Relaxed structures from a DFT study of gaseous [Al(NMe2)3]2; name: tris(dimethylamido)aluminium dimer

They can include metastable forms and fragments. An ion may have rearranged or come apart. Learned potentials proposed many of the starting structures.

The neutral form of (Al(NMe2)3)2 (2 Al, 12 C, 36 H and 6 N atoms, singlet), relaxed in ωB97X-D3(BJ):
56
pbc="F F F"
Al 0.657 -0.489 -1.147
C 0.309 -2.672 -2.911
N -0.17 -1.976 -1.735
C -1.333 -2.617 -1.166
H -0.459 -2.716 -3.712
H 0.595 -3.721 -2.686
H 1.194 -2.167 -3.326
H -1.678 -2.081 -0.268
H -1.126 -3.666 -0.867
H -2.181 -2.655 -1.882
C 3.386 -0.588 -1.968
N 2.094 0.048 -2.096
C 1.963 0.75 -3.353
H 4.214 0.147 -1.895
H 3.429 -1.22 -1.066
H 3.617 -1.248 -2.831
H 2.644 1.624 -3.423
H 0.936 1.122 -3.493
H 2.187 0.098 -4.224
C -1.857 0.87 -1.58
N -0.599 0.976 -0.828
C -0.025 2.32 -1.032
H -1.681 1.047 -2.655
H -2.285 -0.133 -1.474
H -2.596 1.613 -1.232
H 0.03 2.562 -2.105
H -0.63 3.091 -0.528
H 0.997 2.368 -0.635
Al -0.582 0.574 1.096
C -1.322 2.333 3.156
N -0.313 2.008 2.164
C 0.752 2.984 2.195
H -0.91 2.321 4.186
H -1.747 3.346 2.993
H -2.153 1.614 3.117
H 1.527 2.773 1.447
H 0.378 4.01 1.995
H 1.255 3.017 3.183
C -3.342 -0.462 1.236
N -1.954 -0.472 1.635
C -1.791 -1.149 2.908
H -3.729 -1.486 1.047
H -3.496 0.12 0.319
H -3.994 -0.017 2.017
H -1.984 -2.239 2.836
H -0.77 -1.019 3.302
H -2.48 -0.749 3.681
C 2.264 0.126 1.181
N 1.012 -0.54 0.776
C 0.99 -1.901 1.34
H 2.24 0.401 2.248
H 2.43 1.032 0.585
H 3.129 -0.535 1.014
H 1.155 -1.879 2.43
H 1.782 -2.522 0.887
H 0.025 -2.38 1.144

The cation of (Al(NMe2)3)2 (2 Al, 12 C, 36 H and 6 N atoms, charge +1, doublet), relaxed in ωB97X-D3(BJ):
56
pbc="F F F"
Al 0.852 -0.206 -1.249
C 0.979 -2.718 -2.429
N 0.036 -1.704 -1.951
C -1.245 -2.161 -1.744
H 0.666 -3.109 -3.411
H 1.054 -3.571 -1.73
H 1.981 -2.279 -2.549
H -1.73 -1.642 0.159
H -1.48 -3.18 -2.071
H -2.064 -1.442 -1.855
C 3.667 -0.107 -1.765
N 2.337 0.426 -1.988
C 2.29 1.339 -3.117
H 4.383 0.676 -1.447
H 3.659 -0.883 -0.982
H 4.082 -0.577 -2.678
H 2.889 2.253 -2.938
H 1.255 1.658 -3.326
H 2.672 0.872 -4.044
C -1.593 1.375 -1.737
N -0.475 1.149 -0.802
C 0.182 2.465 -0.564
H -1.231 1.89 -2.642
H -2.039 0.429 -2.06
H -2.372 2.009 -1.282
H 0.512 2.907 -1.515
H -0.513 3.16 -0.067
H 1.072 2.356 0.066
Al -0.652 0.376 0.974
C -2.086 1.584 3.158
N -0.863 1.439 2.382
C 0.138 2.377 2.874
H -1.925 1.333 4.223
H -2.467 2.622 3.121
H -2.89 0.936 2.786
H 1.076 2.314 2.309
H -0.219 3.422 2.804
H 0.383 2.184 3.935
C -3.416 -0.582 0.521
N -2.049 -1.006 0.924
C -2.11 -1.8 2.181
H -4.053 -1.466 0.375
H -3.376 -0.013 -0.414
H -3.859 0.05 1.299
H -2.734 -2.693 2.032
H -1.104 -2.112 2.482
H -2.54 -1.188 2.982
C 2.169 0.053 1.348
N 1.007 -0.585 0.682
C 1.054 -2.031 0.99
H 2.033 0.078 2.441
H 2.326 1.074 0.981
H 3.087 -0.511 1.129
H 1.051 -2.204 2.079
H 1.981 -2.473 0.59
H 0.212 -2.563 0.53
